Relaxed surfaces of Ga2Se3 (Cc)

Miller indices refer to the conventional cell with roughly a = 6.7 Å, b = 11.7 Å, c = 6.6 Å, beta = 108.8°. A slab's termination, or an adsorbate's site, needn't be the most stable one. Unless it was free, the lattice is the bulk crystal's, which may come from another functional.

A (010) slab (8 Ga and 12 Se atoms), relaxed in r2SCAN+rVV10:
20
Lattice="6.6568 0 0 -2.1462 6.3205 0 0 0 23.8076" pbc="T T F"
Se -0.045 2.303 6.863
Se 2.411 5.555 7.043
Ga 1.911 3.341 7.482
Ga -0.952 3.039 8.943
Se -1.093 5.523 8.86
Ga 1.224 6.242 8.975
Se 3.348 2.352 9.131
Ga 0.044 0.129 10.893
Se 0.115 2.459 10.955
Se 2.331 5.399 10.989
Se -0.997 5.399 12.819
Ga 3.373 0.129 12.914
Se 3.444 2.459 12.853
Se 0.019 2.352 14.677
Ga -2.104 6.242 14.833
Ga 2.376 3.039 14.865
Se 2.236 5.523 14.948
Ga 5.239 3.341 16.325
Se -0.917 5.555 16.764
Se 3.283 2.303 16.944

A (010) slab with CO added as an adsorbate (1 C, 8 Ga, 1 O and 12 Se atoms), relaxed in r2SCAN+rVV10 with the first 10 atoms held:
22
Lattice="6.6568 0 0 -2.1462 6.3205 0 0 0 23.8076" pbc="T T F"
Se -0.045 2.303 5.613
Se 2.411 5.555 5.793
Ga 1.911 3.341 6.232
Se -1.093 5.523 7.61
Ga -0.952 3.039 7.693
Ga 1.224 6.242 7.725
Se 3.348 2.352 7.881
Ga 0.044 0.129 9.643
Se 0.115 2.459 9.705
Se 2.331 5.399 9.739
Se 3.455 2.461 11.599
Se -1.001 5.407 11.578
Ga 3.371 0.134 11.661
Se 0.009 2.398 13.404
Ga 2.385 3.048 13.605
Ga -2.103 6.282 13.578
Se 2.244 5.534 13.693
Ga 5.348 3.321 15.213
Se -0.94 5.609 15.526
Se 3.288 2.329 15.688
C -0.255 2.528 16.985
O 0.12 2.137 17.968
